Relaxed surfaces of V6O13 (C2/m)

Miller indices refer to the conventional cell with roughly a = 11.9 Å, b = 3.7 Å, c = 10.1 Å, beta = 100.9°. A slab's termination, or an adsorbate's site, needn't be the most stable one. Unless it was free, the lattice is the bulk crystal's, which may come from another functional.

A (001) slab (26 O and 12 V atoms, net moment 8 μB), relaxed in r2SCAN:
38
Lattice="3.6557 0 0 -1.8278 5.9329 0 0 0 32.6236" pbc="T T F"
O 1.828 2.174 7.305
O 0 3.748 7.303
O 1.828 5.929 7.27
V 0 1.743 7.727
V 1.828 4.178 7.727
O 0 1.736 9.354
O 1.828 4.191 9.353
V 0 1.75 11.349
O 1.828 2.131 11.341
O 0 3.796 11.331
O 1.828 5.931 11.326
V 1.828 4.189 11.352
O 0 1.716 13.31
O 1.828 4.22 13.289
V 1.828 4.207 14.94
V 0 1.808 14.95
O 0 3.77 15.171
O 1.828 2.182 15.38
O 1.828 5.907 15.395
O 0 1.86 17.243
O 1.828 4.068 17.228
O 1.828 0.272 17.452
V 1.828 2.234 17.673
V 1.828 5.767 17.684
O 1.828 2.326 19.314
O 1.828 5.754 19.334
O 1.828 0.246 21.293
O 0 1.91 21.282
V 1.828 2.291 21.275
O 1.828 4.044 21.298
V 1.828 5.786 21.271
O 1.828 2.306 23.27
O 1.828 5.783 23.27
V 1.828 2.299 24.897
V 1.828 5.796 24.897
O 1.828 0.294 25.321
O 0 1.868 25.318
O 1.828 4.045 25.354
